Relaxed point defects in GeTeSe3Li4 (Pmn21)

Each is one defect in a periodic cell, named by the atoms that it adds and removes. Nearby atoms may have rearranged, and its site needn't be the most stable one. Unless it was free, the lattice is the bulk crystal's, which may come from another functional.

One Se vacancy (Ge6Li24Se17Te6, charge +2), loosely relaxed in r2SCAN+rVV10:
53
Lattice="0 6.1994 -8.1428 -8.479 6.1994 0 8.479 6.1994 8.1428" pbc="T T T"
Li -1.939 7.805 -6.406
Li -2.513 10.805 -5.963
Te 0.01 5.943 -5.893
Li -5.996 10.825 -5.922
Ge -4.214 7.771 -4.07
Se -6.227 9.029 -4.131
Se -2.191 9.029 -4.14
Se 2.164 9.01 -4.141
Ge -4.297 13.958 -4.115
Li -2.27 4.591 -2.311
Li -2.833 10.537 -2.331
Li 2.823 10.537 -2.332
Li -6.279 10.804 -2.316
Se -0.009 5.849 -2.011
Li -1.698 7.705 -1.948
Li 1.651 7.721 -1.928
Li -6.702 7.808 -1.86
Li -2.018 14.222 -1.915
Te -4.199 6.505 -1.833
Te -4.268 12.721 -1.83
Se -2.015 3.371 -0.057
Se 2.042 3.395 -0.053
Se -2.007 9.551 -0.066
Se 6.449 9.639 -0.062
Ge -0.001 4.607 0.031
Se 2.019 9.545 -0.046
Se 1.992 15.791 -0.041
Ge 0.002 17.075 0.024
Ge 0.003 10.444 0.541
Li 1.961 1.587 1.701
Li -2.051 14.032 1.71
Li -2.047 7.719 1.793
Li 1.981 7.744 1.843
Li 2.069 14.024 1.76
Se -4.266 6.496 2.029
Se 4.216 6.536 2.033
Se 4.281 12.745 2.026
Li 2.454 4.632 2.198
Li -2.651 10.84 2.22
Li 2.67 10.861 2.25
Li 6.019 10.866 2.236
Te -0.024 5.962 2.268
Te -0.005 12.105 2.351
Se 6.308 9.014 3.985
Se -2.305 9.075 3.983
Se 2.281 9.098 4.002
Ge 4.284 7.804 4.052
Li -2.182 10.904 5.808
Li 2.288 10.887 5.865
Se 0.033 12.128 6.142
Li 2.011 8.014 6.229
Te 4.257 6.52 6.307
Li 6.806 7.824 6.276

One Se vacancy (Ge6Li24Se17Te6, charge -2), loosely relaxed in r2SCAN+rVV10:
53
Lattice="0 6.1994 -8.1428 -8.479 6.1994 0 8.479 6.1994 8.1428" pbc="T T T"
Li -1.989 7.852 -6.296
Li -5.966 10.848 -5.978
Te -0.014 5.969 -5.929
Li -2.516 10.863 -5.934
Se -6.252 9.107 -4.113
Se -2.241 9.118 -4.069
Se 2.208 9.106 -4.12
Ge -4.241 7.771 -4.025
Ge -4.238 13.911 -4.008
Li 2.203 10.997 -2.456
Li -2.351 4.564 -2.296
Li -6.11 10.814 -2.229
Se -0.017 5.845 -2.057
Li 1.693 7.731 -2.059
Li -2.258 10.85 -2.116
Se -0.019 12.119 -2.078
Li -6.806 7.77 -1.954
Li -1.782 7.756 -1.891
Li -1.711 14.002 -1.908
Li 1.729 13.961 -1.899
Te -4.287 6.486 -1.727
Te -4.289 12.812 -1.522
Te 4.157 12.618 -1.409
Se 1.953 3.29 -0.079
Se -1.821 9.453 -0.079
Ge 0.409 10.548 -0.144
Se 1.973 15.767 -0.06
Se -2.022 3.367 -0.032
Ge -0.01 4.617 -0.011
Se 6.488 9.533 -0.017
Ge -0.027 17.039 0.008
Se 4.261 6.481 1.641
Li 1.997 1.604 1.819
Li -2.001 7.824 1.801
Li -1.952 13.957 1.82
Li 1.952 14.025 1.786
Se -4.247 6.526 1.942
Li 2.094 7.738 1.886
Li -2.412 10.821 2.002
Se 4.25 12.774 1.967
Li 2.588 4.61 2.09
Te 0.063 12.1 2.052
Te 0.037 5.958 2.183
Li 5.947 10.794 2.227
Li 2.492 11.083 2.61
Se 2.228 9.045 4.003
Se -2.258 9.105 4.012
Ge 4.256 7.539 4.098
Se 6.278 9.004 4.055
Li 6.068 4.605 5.91
Li 2.242 10.778 5.866
Se -0.068 12.069 6.114
Li 6.612 7.741 6.286

One Te vacancy (Ge6Li24Se18Te5, charge +2), loosely relaxed in r2SCAN+rVV10:
53
Lattice="0 6.1994 -8.1428 -8.479 6.1994 0 8.479 6.1994 8.1428" pbc="T T T"
Li -1.963 7.726 -6.33
Li -6.046 10.834 -5.964
Te -0.015 5.908 -5.885
Li -2.828 10.66 -5.876
Se -2.183 9.037 -4.109
Se 2.213 9.022 -4.105
Se -6.225 9.078 -4.121
Ge -4.229 7.795 -4.042
Ge -4.226 13.98 -3.993
Li -2.456 4.626 -2.391
Li -6.031 10.836 -2.366
Li -2.248 10.838 -2.295
Li 2.288 10.818 -2.272
Se -0.009 5.839 -2.126
Se 0.016 12.075 -2.06
Li -6.767 7.723 -1.973
Li -1.798 7.824 -1.852
Li 1.798 7.8 -1.855
Te -4.269 6.542 -1.787
Te -4.203 12.725 -1.753
Te 4.242 12.698 -1.756
Li -1.668 13.989 -1.847
Li 1.72 13.976 -1.842
Ge -0.019 4.319 -0.443
Se -2.01 9.604 -0.054
Se 1.989 9.563 -0.056
Se 2.03 15.777 -0.054
Se -2.052 3.384 -0.045
Se 2.017 3.374 -0.037
Se 6.47 9.561 -0.049
Ge 0.008 10.878 0.011
Ge 0.001 17.001 0.032
Li 1.942 1.522 1.826
Li -2.206 7.948 1.758
Li 2.229 7.946 1.778
Li -1.977 14.008 1.773
Li 1.991 14.018 1.76
Se -4.234 6.506 2.111
Se 4.233 6.494 2.135
Se 4.251 12.743 2.089
Li 5.951 10.811 2.184
Li -2.402 10.889 2.244
Li 2.497 10.87 2.229
Te 0.02 12.169 2.232
Li 2.823 4.468 2.278
Se -2.211 9.03 4.013
Se 2.21 9.028 4.025
Se 6.236 9.037 4.031
Ge 4.226 7.78 4.165
Li 2.245 10.814 5.846
Li -2.273 10.806 5.864
Li 6.724 7.698 6.196
Se -0.01 12.073 6.159

One Te vacancy (Ge6Li24Se18Te5, charge -2), loosely relaxed in r2SCAN+rVV10:
53
Lattice="0 6.1994 -8.1428 -8.479 6.1994 0 8.479 6.1994 8.1428" pbc="T T T"
Li -1.959 7.824 -6.391
Li -2.777 10.643 -6.092
Li -5.979 10.838 -5.981
Te 0.012 5.931 -5.903
Se 2.248 9.117 -4.158
Se -6.225 9.091 -4.108
Se -2.211 9.104 -4.141
Ge -4.222 7.733 -4.03
Ge -4.225 13.837 -4.031
Li 2.34 10.789 -2.271
Li -2.19 4.628 -2.207
Li -6.239 10.845 -2.162
Li -2.39 10.816 -2.248
Se -0.017 12.053 -2.062
Se 0.018 5.941 -1.99
Li -1.696 7.781 -1.952
Li 1.748 7.778 -1.981
Li -6.737 7.831 -1.852
Li 1.752 13.943 -1.889
Li -1.775 13.963 -1.883
Te -4.225 6.509 -1.695
Te 4.238 12.658 -1.582
Te -4.248 12.709 -1.482
Se -1.977 9.516 -0.059
Se 1.954 9.503 -0.058
Se 6.493 9.56 -0.06
Se 1.99 15.741 -0.076
Se -1.91 3.399 -0.02
Se 1.908 3.362 -0.024
Ge -0.008 10.826 -0.018
Ge 0.005 17.039 0.004
Ge 0.015 4.957 0.33
Li 2.008 1.614 1.768
Se -4.219 6.467 1.796
Se 4.218 6.488 1.791
Li -2.099 7.804 1.765
Li 2.056 7.794 1.773
Li -2.045 14.035 1.805
Li 2.025 14.031 1.804
Li 2.771 4.439 2.034
Se 4.246 12.723 1.964
Li -2.475 10.819 2.182
Li 2.507 10.81 2.197
Li 5.973 10.826 2.212
Te -0.005 12.189 2.161
Se -2.126 8.989 3.985
Se 2.129 8.983 4.001
Se 6.209 9.054 4.047
Ge 4.21 7.63 4.11
Li -2.288 10.793 5.824
Li 2.3 10.794 5.828
Se -0.001 12.097 6.123
Li 6.709 7.825 6.308

One Ge vacancy (Ge5Li24Se18Te6, charge -4), loosely relaxed in r2SCAN+rVV10:
53
Lattice="0 6.1994 -8.1428 -8.479 6.1994 0 8.479 6.1994 8.1428" pbc="T T T"
Li -1.994 7.809 -6.358
Li -6.003 10.825 -5.993
Te -0.058 5.881 -5.861
Li -2.469 10.83 -5.863
Ge -4.2 7.797 -4.077
Se -2.169 9.005 -4.093
Se 2.214 9 -4.085
Se -6.153 9.154 -4.101
Ge -4.262 13.92 -4.035
Se 0.06 12.315 -2.567
Li -2.195 4.649 -2.268
Li -6.223 10.801 -2.193
Se 0.029 5.947 -2.008
Li -6.785 7.756 -1.967
Li -1.813 10.779 -2.019
Li 1.96 10.795 -2.021
Li -1.685 13.941 -2.028
Li 1.706 14.011 -2.04
Te -4.303 6.383 -1.934
Te -4.106 12.464 -1.949
Te 4.2 12.675 -1.866
Li -1.776 7.833 -1.685
Li 1.93 7.801 -1.693
Se 2.51 9.476 -0.066
Se -1.987 15.677 -0.055
Se 1.997 15.736 -0.064
Se 1.912 3.286 -0.044
Se -2.035 3.378 -0.048
Se -2.329 9.483 -0.039
Ge -0.028 17.001 0.031
Ge -0.018 4.727 0.094
Li -1.999 7.873 1.725
Li 2.084 7.856 1.672
Li 1.942 1.572 1.834
Li 2.187 10.852 1.891
Li -1.851 13.925 1.862
Li 1.827 13.981 1.864
Li -2.171 10.836 1.967
Se 4.199 12.797 2.014
Se -4.271 6.464 2.053
Se 4.323 6.47 2.105
Li 5.759 10.759 2.073
Li 2.606 4.558 2.214
Te 0.032 5.856 2.479
Te 0.024 12.222 2.643
Se 2.286 9.131 3.925
Se -2.34 9.09 3.985
Se 6.197 9.145 4.02
Ge 4.23 7.797 4.063
Li 2.165 10.799 5.764
Li 6.118 4.557 5.861
Se -0.062 12.027 6.112
Li 6.678 7.782 6.219

One Ge vacancy (Ge5Li24Se18Te6, charge -3, atomic moments summing to 0.6 μB), relaxed in r2SCAN+rVV10:
53
Lattice="0 6.1994 -8.1428 -8.479 6.1994 0 8.479 6.1994 8.1428" pbc="T T T"
Li -2.009 7.842 -6.366
Li -6.003 10.792 -5.953
Te -0.055 5.888 -5.926
Li -2.475 10.869 -5.893
Ge -4.249 7.787 -4.058
Se -6.309 8.995 -4.126
Se -2.251 9.052 -4.099
Se 2.165 8.978 -4.048
Ge -4.31 13.908 -4.031
Se 0.047 12.336 -2.575
Li -2.145 4.635 -2.315
Li -6.303 10.767 -2.269
Li -1.854 10.822 -2.109
Li 1.699 14.037 -2.074
Se 0.044 5.981 -2.035
Li 1.958 10.803 -1.962
Te -4.151 12.404 -1.971
Li -1.738 13.926 -1.986
Te -4.216 6.458 -1.847
Li -6.745 7.768 -1.814
Te 4.189 12.698 -1.838
Li 1.95 7.796 -1.656
Li -1.673 7.884 -1.72
Se 2.734 9.456 -0.068
Se 6.44 9.531 -0.075
Se 1.992 15.715 -0.068
Se -2.02 3.428 -0.046
Se 1.957 3.369 -0.008
Se -1.883 9.614 0.049
Ge -0.031 16.966 0.002
Ge -0.005 4.803 0.108
Li 2.037 7.916 1.696
Li -1.956 13.849 1.734
Li 1.811 13.854 1.731
Li 1.928 1.611 1.824
Li -1.948 7.869 1.789
Li 2.388 10.816 1.89
Se -4.283 6.504 2.031
Te -0.09 11.907 2.004
Se 4.205 12.758 2.05
Se 4.228 6.468 2.124
Li 5.809 10.739 2.13
Li -2.532 10.786 2.124
Li 2.476 4.601 2.313
Te 0.01 5.903 2.555
Se 6.313 9.025 3.996
Se -2.384 9.079 4.021
Se 2.355 9.207 3.953
Ge 4.257 7.804 4.086
Li 6.098 4.589 5.864
Li 2.251 10.831 5.857
Se -0.034 12.071 6.142
Li 6.68 7.789 6.311

One interstitial Se atom (Ge6Li24Se19Te6, charge -2), loosely relaxed in r2SCAN+rVV10:
55
Lattice="0 6.1994 -8.1428 -8.479 6.1994 0 8.479 6.1994 8.1428" pbc="T T T"
Li -1.747 8.01 -6.678
Li -5.936 10.929 -5.989
Te 0.016 5.841 -5.891
Li -2.566 10.97 -5.775
Se -2.064 9.061 -4.208
Ge -4.124 7.882 -4.121
Se -6.097 9.201 -4.119
Ge -4.259 14.007 -4.056
Se 2.16 9.016 -4.039
Li -2.274 4.742 -2.368
Li -2.129 10.761 -2.275
Li 2.434 10.812 -2.274
Li -6.817 7.65 -2.211
Se 0.069 5.824 -1.989
Li -1.583 7.753 -2.013
Se 0.153 12.093 -2.017
Li -1.729 13.961 -1.976
Te -4.189 6.597 -1.912
Te -4.183 12.586 -1.92
Li 1.836 13.995 -1.864
Li -6.164 10.561 -1.788
Li 1.849 7.73 -1.748
Te 4.354 12.76 -1.731
Se 0.397 2.42 -0.275
Se -1.635 9.442 -0.145
Se -1.998 15.675 -0.052
Se -2.719 3.861 -0.005
Ge -0.44 4.585 -0.014
Se 2.306 9.611 0.011
Ge 0.247 10.814 0.01
Se 2.02 15.709 -0.005
Ge 0.005 16.969 0.022
Se -5.017 10.21 0.368
Li -6.172 8.255 1.423
Li -1.95 7.798 1.784
Li 2.06 7.822 1.847
Li -2.979 10.594 1.757
Li -1.959 13.963 1.854
Li 2.021 14.017 1.868
Se -4.228 6.594 2.047
Se 4.328 12.794 2.022
Te 0.022 5.894 2.202
Li 6.036 10.844 2.195
Te 0.06 12.109 2.218
Se 4.262 6.594 2.267
Li 2.602 10.913 2.276
Li 2.543 4.756 2.476
Se -2.296 9.161 3.932
Se 2.333 9.147 4.105
Se 6.405 9.125 4.092
Ge 4.372 7.902 4.208
Li 6.182 4.59 5.844
Li 2.372 10.805 5.971
Se 0.011 11.842 6.025
Li 6.873 7.953 6.44

One interstitial Se atom (Ge6Li24Se19Te6, charge -1, atomic moments summing to 0.6 μB), loosely relaxed in r2SCAN+rVV10:
55
Lattice="0 6.1994 -8.1428 -8.479 6.1994 0 8.479 6.1994 8.1428" pbc="T T T"
Li -1.834 7.944 -6.552
Li -5.931 10.891 -5.985
Te 0.031 5.88 -5.889
Li -2.538 10.897 -5.804
Se -2.084 9.035 -4.178
Ge -4.139 7.842 -4.109
Se -6.103 9.176 -4.119
Se 2.222 9.048 -4.043
Ge -4.212 14.022 -4.034
Li -2.243 4.696 -2.415
Li -2.139 10.819 -2.34
Li -6.739 7.677 -2.163
Li 2.403 10.828 -2.241
Se 0.062 5.871 -1.982
Li -6.093 10.692 -1.962
Se 0.125 12.104 -2.016
Li -1.661 14.001 -1.954
Te -4.181 6.512 -1.921
Li -1.654 7.777 -1.944
Te -4.145 12.678 -1.885
Li 1.841 13.987 -1.858
Li 1.837 7.759 -1.775
Se 0.688 2.593 -0.172
Se -1.822 9.552 -0.132
Se -1.982 15.729 -0.069
Se -2.585 3.714 -0.048
Ge -0.389 4.651 0.001
Se 2.166 9.589 -0.003
Ge 0.143 10.84 0.019
Se 2.035 15.737 -0.022
Ge 0.024 17.002 0.02
Se -5.155 9.96 0.266
Li -1.97 7.821 1.747
Li -6.266 8.022 1.72
Li 2.01 7.843 1.841
Li -1.947 13.979 1.79
Li 1.993 14.012 1.842
Li -2.918 10.658 1.923
Se 4.311 12.777 2.017
Se -4.195 6.54 2.106
Te 0.004 5.92 2.193
Se 4.248 6.619 2.165
Li 6.035 10.839 2.192
Li 2.565 10.897 2.249
Te 0.022 12.113 2.235
Li 2.531 4.752 2.38
Se -2.248 9.145 3.938
Se 6.394 9.069 4.049
Se 2.334 9.109 4.076
Ge 4.361 7.86 4.166
Li -2.253 10.815 5.829
Li 2.335 10.8 5.921
Se 0.018 11.946 6.06
Te 4.353 6.539 6.368
Li 6.938 7.93 6.45

One interstitial Te atom (Ge6Li24Se18Te7, charge -2), loosely relaxed in r2SCAN+rVV10:
55
Lattice="0 6.1994 -8.1428 -8.479 6.1994 0 8.479 6.1994 8.1428" pbc="T T T"
Li -1.842 7.887 -6.397
Li -5.898 10.835 -6.063
Te 0.035 5.845 -5.769
Li -2.437 10.851 -5.799
Se -6.113 9.158 -4.169
Ge -4.171 7.796 -4.097
Se -2.148 9.022 -4.087
Se 2.248 9.077 -4.118
Ge -4.198 14.039 -4.074
Se 0.042 12.15 -2.479
Li -2.204 4.66 -2.31
Li -2.163 10.813 -2.264
Li 2.259 10.824 -2.269
Se 0.02 5.925 -2.206
Li -6.828 7.644 -2.249
Li -6.211 10.787 -2.208
Te -4.254 6.377 -1.971
Li -1.683 14.001 -1.965
Li 1.712 14 -2.013
Li -1.72 7.778 -1.855
Li 1.754 7.814 -1.864
Te -4.205 12.682 -1.926
Te 4.239 12.725 -1.805
Se 1.002 2.746 -0.152
Se 1.969 15.696 -0.079
Se -2.363 3.564 -0.003
Ge -0.248 4.845 0.049
Se 6.45 9.512 -0.013
Se -1.831 9.575 -0.017
Se 2.103 9.591 -0.038
Te -4.96 9.694 0.047
Ge 0.142 11.119 0.006
Ge -0.025 17.043 0.037
Li 1.978 7.837 1.816
Li 1.944 14.008 1.828
Li -6.432 7.776 1.857
Li -1.857 7.815 1.853
Li -1.82 14.015 1.882
Se 4.307 12.784 1.997
Se -4.137 6.49 2.096
Se 4.328 6.626 2.125
Li -2.427 10.888 2.15
Li 2.538 10.891 2.144
Li 5.998 10.832 2.211
Li 2.659 4.74 2.366
Te 0.068 5.886 2.605
Te 0.078 12.147 2.586
Se -2.235 9.159 3.997
Se 2.35 9.152 3.995
Ge 4.332 7.864 4.136
Se 6.346 9.102 4.089
Li 6.14 4.592 5.911
Li 2.197 10.78 5.875
Se -0.081 11.981 6.015
Li 6.811 7.872 6.392

One interstitial Ge atom (Ge7Li24Se18Te6, charge +4), loosely relaxed in r2SCAN+rVV10:
55
Lattice="0 6.1994 -8.1428 -8.479 6.1994 0 8.479 6.1994 8.1428" pbc="T T T"
Li -1.872 7.837 -6.286
Li -2.705 10.813 -6.131
Te -0.014 5.904 -5.856
Li -6.091 10.776 -5.948
Se -6.412 8.962 -4.105
Se 1.939 9.291 -4.081
Se -1.995 9.371 -4.103
Ge -4.742 7.4 -4.034
Ge -0.009 10.594 -4.04
Ge -3.879 13.675 -3.967
Li -2.256 4.543 -2.347
Li -6.21 10.788 -2.258
Li 2.729 10.718 -2.127
Li -2.533 10.82 -2.109
Se 0.011 12.04 -2.072
Se -0.003 5.832 -1.975
Li -1.705 7.763 -1.988
Li 1.596 7.776 -1.937
Li 1.903 14.059 -1.94
Te -4.204 6.477 -1.792
Li -1.691 14.087 -1.8
Li -6.794 7.758 -1.696
Te -4.309 12.828 -1.662
Se 2.043 9.424 -0.092
Se -2.015 9.473 -0.093
Se 6.487 9.616 -0.054
Se 2.063 15.835 -0.087
Se -2.005 3.32 -0.046
Se 2.066 3.381 0.018
Ge 0.005 4.513 -0.022
Ge 0.038 10.614 0.032
Ge 0.025 17.066 0.011
Li 1.979 14.021 1.592
Li -2.192 7.839 1.734
Li -1.927 14.034 1.734
Li 2.238 7.811 1.821
Li 1.789 1.665 1.865
Se 4.283 12.801 2.03
Te -0.004 6.149 2.108
Se 4.351 6.501 2.092
Se -4.378 6.567 2.115
Li 2.569 10.794 2.122
Li -2.415 10.865 2.134
Te 0.062 12.122 2.07
Li 2.732 4.635 2.152
Li 6.004 10.805 2.215
Se -2.206 9.033 4.016
Se 6.369 9.029 3.989
Se 2.333 9.071 3.976
Ge 4.352 7.813 4.106
Li 2.224 10.801 5.794
Li 6.276 4.699 5.896
Se 0.045 12.101 6.115
Li 6.843 7.783 6.218
Te 4.34 6.582 6.371

One interstitial Ge atom (Ge7Li24Se18Te6, charge +2), loosely relaxed in r2SCAN+rVV10:
55
Lattice="0 6.1994 -8.1428 -8.479 6.1994 0 8.479 6.1994 8.1428" pbc="T T T"
Li -2.126 7.828 -6.534
Li 1.819 7.78 -6.208
Li -6.074 10.811 -6.163
Li -2.555 10.867 -6.124
Te -0.194 5.927 -5.994
Se -2.263 9.118 -4.266
Ge -4.255 7.861 -4.115
Ge -4.186 14.007 -4.095
Se -6.331 9.151 -3.99
Se 2.214 8.959 -3.95
Ge -6.457 11.769 -3.611
Li -2.002 10.899 -2.504
Li -2.264 4.65 -2.405
Li 2.339 10.841 -2.192
Li -1.629 7.856 -2.066
Se 0.105 5.912 -1.969
Se 0.074 12.153 -2.019
Li -1.598 14.072 -1.958
Te -4.202 6.634 -1.86
Te -4.245 12.524 -1.889
Li 1.811 13.993 -1.891
Li -6.864 7.8 -1.727
Li 1.827 7.86 -1.569
Li -4.439 9.627 -1.422
Se -1.941 3.387 -0.197
Se -1.984 9.559 -0.192
Se 6.334 9.592 -0.177
Se 1.897 15.729 -0.068
Ge -0.109 17 -0.069
Ge -0.018 10.935 0.024
Se 2.052 3.293 0.135
Ge 0.082 4.571 0.06
Se 2.004 9.697 0.084
Li -2.03 7.797 1.643
Li -2.149 14.041 1.678
Li 1.74 14.062 1.808
Li 1.878 7.884 1.87
Se -4.345 6.53 2.029
Se 4.041 12.854 2.02
Se 4.097 6.553 2.051
Li 5.734 10.849 2.064
Li -2.65 10.853 2.098
Te -0.069 5.953 2.212
Li 2.336 10.936 2.342
Te -0.197 12.176 2.254
Li 2.421 4.644 2.389
Se -2.208 9.039 3.914
Se 6.166 9.128 3.898
Ge 4.184 7.835 4.069
Se 2.177 9.107 4.081
Li -2.28 10.863 5.71
Li 2.284 10.857 5.9
Li 6.754 7.804 6.098
Se -0.001 12.084 6.078
Te 4.288 6.533 6.281

One interstitial Ge atom (Ge7Li24Se18Te6, charge +3, atomic moments summing to 0.6 μB), loosely relaxed in r2SCAN+rVV10:
55
Lattice="0 6.1994 -8.1428 -8.479 6.1994 0 8.479 6.1994 8.1428" pbc="T T T"
Li -2.146 7.867 -6.476
Li -5.899 10.769 -6.208
Li -2.562 10.923 -6.169
Te -0.098 5.935 -5.909
Se -2.365 9.211 -4.273
Ge -4.299 7.886 -4.104
Se -6.49 9.082 -4.067
Ge -4.26 14.013 -4.143
Se 2.169 8.984 -3.975
Ge -6.647 11.539 -3.582
Li -2.022 10.932 -2.473
Li -2.334 4.617 -2.385
Li -1.642 7.899 -2.154
Li 2.342 10.853 -2.208
Se 0.038 5.882 -2.003
Se 0.06 12.177 -1.991
Te -4.471 12.4 -2.036
Li -1.442 14.198 -1.962
Li 1.843 13.984 -1.928
Te -4.209 6.669 -1.842
Li -6.847 7.804 -1.677
Li 1.74 7.893 -1.617
Li -4.282 9.551 -1.2
Se -1.939 3.362 -0.182
Se -1.908 9.523 -0.189
Se 6.372 9.623 -0.129
Se 1.951 15.718 -0.091
Ge 0.02 10.94 0.043
Ge -0.047 16.972 -0.038
Se 2.058 3.338 0.116
Ge 0.063 4.57 0.086
Se 2.04 9.703 0.066
Li -2.008 7.814 1.682
Li -2.114 14.03 1.693
Li 1.718 13.997 1.695
Li 1.891 7.887 1.849
Li 1.845 1.629 1.91
Se -4.34 6.59 1.964
Se 4.118 6.564 2.017
Se 4.048 12.866 2.036
Li -2.653 10.847 2.108
Li 5.726 10.844 2.116
Te -0.066 5.953 2.214
Li 2.355 10.926 2.333
Te -0.186 12.15 2.299
Li 2.439 4.678 2.405
Se 6.195 9.121 3.909
Ge 4.203 7.831 4.045
Se -2.267 9.027 3.954
Se 2.196 9.107 4.063
Li -2.274 10.882 5.732
Li 2.302 10.861 5.874
Li 6.762 7.8 6.092
Se 0.021 12.093 6.149
Te 4.294 6.533 6.271

Se in place of one Li atom (Ge6Li23Se19Te6, charge +1), loosely relaxed in r2SCAN+rVV10:
54
Lattice="0 6.1994 -8.1428 -8.479 6.1994 0 8.479 6.1994 8.1428" pbc="T T T"
Li -1.973 7.781 -6.386
Li -2.555 10.743 -5.997
Te 0.004 5.937 -5.884
Li -5.988 10.814 -5.889
Se 2.18 8.806 -4.24
Se -2.221 9.022 -4.15
Ge -4.236 7.774 -4.056
Se -6.253 9.03 -4.105
Ge -4.207 13.874 -4.087
Se 2.147 11.25 -2.829
Li -2.247 4.646 -2.313
Li -2.279 10.728 -2.32
Li -6.208 10.816 -2.307
Se 0.024 5.896 -1.995
Li -6.672 7.78 -1.874
Li -1.708 7.764 -1.885
Te 4.185 12.623 -1.851
Li -1.813 14.084 -1.917
Te -4.205 6.496 -1.82
Li 1.784 7.809 -1.795
Se 0.06 12.11 -1.795
Te -4.171 12.64 -1.842
Li 1.695 14.126 -1.826
Se -2.017 3.31 -0.111
Se 2.029 3.389 -0.075
Se -2.006 9.547 -0.055
Se 6.459 9.579 -0.057
Ge -0.01 4.598 0.002
Se 2.023 15.774 0.013
Ge 0.002 17.024 0.06
Se 2.02 9.42 0.155
Ge 0.058 10.659 0.224
Li -6.46 7.696 1.56
Li -1.992 7.751 1.738
Li -2.003 13.976 1.744
Li 1.949 13.978 1.811
Se -4.23 6.459 2.018
Li 1.819 7.747 1.985
Se 4.174 6.551 2.083
Se 4.229 12.72 2.053
Li -2.562 10.842 2.173
Li 5.976 10.853 2.196
Li 2.434 4.617 2.264
Te -0.093 5.829 2.264
Li 2.518 10.826 2.266
Te -0.03 12.107 2.321
Se -2.27 9.041 3.975
Se 6.268 9.044 4.011
Ge 4.235 7.854 4.056
Se 2.231 9.102 4.117
Li -2.182 10.785 5.818
Li 2.314 10.851 5.94
Li 7.076 7.933 6.181
Se 0.023 12.073 6.161

Se in place of one Li atom (Ge6Li23Se19Te6, charge +3), loosely relaxed in r2SCAN+rVV10:
54
Lattice="0 6.1994 -8.1428 -8.479 6.1994 0 8.479 6.1994 8.1428" pbc="T T T"
Li -1.952 7.786 -6.364
Li -5.956 10.858 -5.862
Li -2.567 10.861 -5.918
Te 0.005 5.912 -5.788
Se -6.215 9.041 -4.163
Se -2.203 9.056 -4.154
Ge -4.207 7.78 -4.078
Se 2.009 9.086 -4.084
Ge -4.191 14.058 -3.947
Se 1.969 11.466 -3.48
Li -6.222 10.829 -2.38
Li -2.335 4.617 -2.304
Li -2.493 10.664 -2.308
Se -0.019 5.864 -2.062
Se 0.049 11.891 -2.082
Li -6.701 7.728 -2.028
Li -1.735 7.738 -1.939
Li -1.795 14.137 -1.913
Te -4.233 6.503 -1.839
Te 3.905 12.34 -1.768
Li 1.656 7.754 -1.655
Te -4.217 12.757 -1.745
Li 1.608 14.118 -1.681
Se 1.924 3.312 -0.191
Ge -0.08 4.584 -0.073
Se -1.856 9.531 -0.09
Se -2.124 3.388 -0.036
Se 2.264 9.558 -0.007
Se -1.919 15.735 0.024
Se 2.125 15.857 0.013
Ge 0.213 10.636 0.127
Ge 0.068 17.04 0.112
Li -6.583 7.632 1.399
Li 2.037 7.806 1.807
Li -2.061 7.872 1.807
Li -2.005 13.946 1.814
Li 2.094 14.018 1.756
Li 2.456 4.551 1.877
Te -0.038 6.002 2.097
Li -2.406 10.865 2.117
Se 4.294 12.681 2.055
Se 4.188 6.388 2.23
Se -4.331 6.692 2.157
Te 0.08 12.158 2.151
Li 2.579 10.816 2.335
Li 5.989 10.784 2.286
Se -2.278 9.193 4.047
Se 2.174 8.948 4.132
Se 6.229 8.901 4.137
Ge 4.205 7.736 4.202
Li 2.283 10.834 5.881
Li 6.273 4.63 5.975
Se -0.014 12.076 6.203
Li 7.102 7.953 6.357

Se in place of one Li atom (Ge6Li23Se19Te6, charge -1), loosely relaxed in r2SCAN+rVV10:
54
Lattice="0 6.1994 -8.1428 -8.479 6.1994 0 8.479 6.1994 8.1428" pbc="T T T"
Li -2.012 7.807 -6.359
Li -5.991 10.865 -5.974
Te -0.004 5.961 -5.936
Li -2.638 10.869 -5.902
Se -6.265 9.056 -4.178
Ge -4.257 7.782 -4.059
Se -2.256 9.039 -4.133
Se 2.102 8.901 -3.991
Ge -4.328 13.925 -4.031
Li 2.251 10.737 -2.33
Li -2.185 10.773 -2.257
Li -2.301 4.67 -2.187
Li -6.327 10.752 -2.243
Li -6.802 7.73 -2.03
Se -0.049 5.875 -1.891
Li -1.728 7.773 -1.899
Se 0.042 12.077 -1.917
Te -4.258 12.53 -1.863
Li -1.8 13.925 -1.895
Li 1.78 13.942 -1.857
Te -4.298 6.515 -1.825
Li 1.777 7.685 -1.769
Se 1.71 3.172 -0.089
Se -1.906 9.488 -0.058
Se 2.039 15.765 -0.06
Se -2.199 3.372 -0.006
Se 2.094 9.501 0.003
Se -1.937 15.736 -0.025
Ge 0.032 17.039 -0.004
Ge -0.172 4.616 0.15
Ge 0.079 10.755 0.077
Se 3.242 5.032 1.143
Li 2.039 7.45 1.706
Li 1.999 13.929 1.746
Li -2.031 7.762 1.802
Li 1.971 1.705 1.899
Se 4.652 6.989 1.948
Li -1.482 14.182 1.936
Se -4.324 6.556 2.005
Li -2.916 10.686 2.063
Se 4.249 12.687 2.075
Li 2.549 10.735 2.223
Li 6.008 10.833 2.211
Te 0.081 12.012 2.324
Te -0.165 5.878 2.37
Se -2.326 9.047 4.003
Se 2.238 8.976 4.036
Ge 4.324 7.865 4.13
Se 6.321 9.168 4.144
Li -2.238 10.757 5.824
Li 2.256 10.781 5.814
Se -0.019 12.06 6.091
Te 4.271 6.414 6.255
Li 6.733 7.788 6.348
